Relaxed structures: Nb6NiAu

One point defect at a time was put into Nb6NiAu: Nb vacancy; Ni-on-Nb antisite; Au vacancy. The perfect cell has 32 atoms. Its lattice was held, and the atoms relaxed.

A neutral Nb vacancy in Nb6NiAu (Pm-3), 32-atom cell, relaxed in r2SCAN:
{"group": "Imm2", "cell": {"a": 10.296, "b": 10.296, "c": 10.296}, "sites": [["Au", "4d", 0, 0.2511, 0.0026], ["Au", "4d", 0, 0.2528, 0.5], ["Nb", "2a", 0, 0, 0.3602], ["Nb", "2a", 0, 0, 0.625], ["Nb", "2a", 0, 0, 0.8797], ["Nb", "2b", 0, 0.5, 0.1274], ["Nb", "2b", 0, 0.5, 0.373], ["Nb", "2b", 0, 0.5, 0.629], ["Nb", "2b", 0, 0.5, 0.8738], ["Nb", "8e", 0.1273, 0.2481, 0.249], ["Nb", "8e", 0.1274, 0.245, 0.7506], ["Nb", "8e", 0.2461, 0.1226, 0.4987], ["Nb", "8e", 0.2479, 0.1223, 0.0016], ["Ni", "4c", 0.2385, 0.5, 0.7509], ["Ni", "4c", 0.2453, 0.5, 0.2487]]}

A neutral Nb vacancy in Nb6NiAu (Pm-3), 32-atom cell, relaxed in PBEsol:
{"group": "Imm2", "cell": {"a": 10.215, "b": 10.215, "c": 10.215}, "sites": [["Au", "4d", 0, 0.2507, 0.0025], ["Au", "4d", 0, 0.2524, 0.4994], ["Nb", "2a", 0, 0, 0.3585], ["Nb", "2a", 0, 0, 0.625], ["Nb", "2a", 0, 0, 0.8803], ["Nb", "2b", 0, 0.5, 0.1275], ["Nb", "2b", 0, 0.5, 0.3729], ["Nb", "2b", 0, 0.5, 0.6286], ["Nb", "2b", 0, 0.5, 0.8738], ["Nb", "8e", 0.1274, 0.2453, 0.7505], ["Nb", "8e", 0.1275, 0.2482, 0.249], ["Nb", "8e", 0.2465, 0.1225, 0.499], ["Nb", "8e", 0.248, 0.1223, 0.0018], ["Ni", "4c", 0.2401, 0.5, 0.7508], ["Ni", "4c", 0.2457, 0.5, 0.2496]]}

A neutral Ni-on-Nb antisite in Nb6NiAu (Pm-3), 32-atom cell, relaxed in r2SCAN:
{"group": "Imm2", "cell": {"a": 10.296, "b": 10.296, "c": 10.296}, "sites": [["Au", "4d", 0, 0.2516, 0.0011], ["Au", "4d", 0, 0.2539, 0.5003], ["Nb", "2a", 0, 0, 0.3688], ["Nb", "2a", 0, 0, 0.6265], ["Nb", "2a", 0, 0, 0.8717], ["Nb", "2b", 0, 0.5, 0.1288], ["Nb", "2b", 0, 0.5, 0.3729], ["Nb", "2b", 0, 0.5, 0.6277], ["Nb", "2b", 0, 0.5, 0.8736], ["Nb", "8e", 0.1261, 0.243, 0.2485], ["Nb", "8e", 0.1289, 0.2458, 0.7497], ["Nb", "8e", 0.2456, 0.1211, 0.0027], ["Nb", "8e", 0.2471, 0.1236, 0.5004], ["Ni", "2a", 0, 0, 0.1263], ["Ni", "4c", 0.2429, 0.5, 0.75], ["Ni", "4c", 0.2437, 0.5, 0.2482]]}

A neutral Ni-on-Nb antisite in Nb6NiAu (Pm-3), 32-atom cell, relaxed in PBEsol:
{"group": "Imm2", "cell": {"a": 10.215, "b": 10.215, "c": 10.215}, "sites": [["Au", "4d", 0, 0.2511, 0.001], ["Au", "4d", 0, 0.2534, 0.4999], ["Nb", "2a", 0, 0, 0.3687], ["Nb", "2a", 0, 0, 0.6266], ["Nb", "2a", 0, 0, 0.8719], ["Nb", "2b", 0, 0.5, 0.1287], ["Nb", "2b", 0, 0.5, 0.3729], ["Nb", "2b", 0, 0.5, 0.6276], ["Nb", "2b", 0, 0.5, 0.8736], ["Nb", "8e", 0.1263, 0.2432, 0.2484], ["Nb", "8e", 0.1288, 0.2463, 0.7497], ["Nb", "8e", 0.246, 0.1213, 0.0025], ["Nb", "8e", 0.2475, 0.1234, 0.5006], ["Ni", "2a", 0, 0, 0.1254], ["Ni", "4c", 0.2442, 0.5, 0.7501], ["Ni", "4c", 0.2444, 0.5, 0.2489]]}

A neutral Au vacancy in Nb6NiAu (Pm-3), 32-atom cell, relaxed in r2SCAN:
{"group": "Im-3", "cell": {"a": 10.296}, "sites": [["Au", "6b", 0, 0, 0.5], ["Nb", "24g", 0, 0.2433, 0.1274], ["Nb", "24g", 0, 0.2532, 0.3725], ["Ni", "8c", 0.25, 0.25, 0.25]]}

A neutral Au vacancy in Nb6NiAu (Pm-3), 32-atom cell, relaxed in PBEsol:
{"group": "Im-3", "cell": {"a": 10.215}, "sites": [["Au", "6b", 0, 0, 0.5], ["Nb", "24g", 0, 0.2438, 0.1273], ["Nb", "24g", 0, 0.2529, 0.3723], ["Ni", "8c", 0.25, 0.25, 0.25]]}
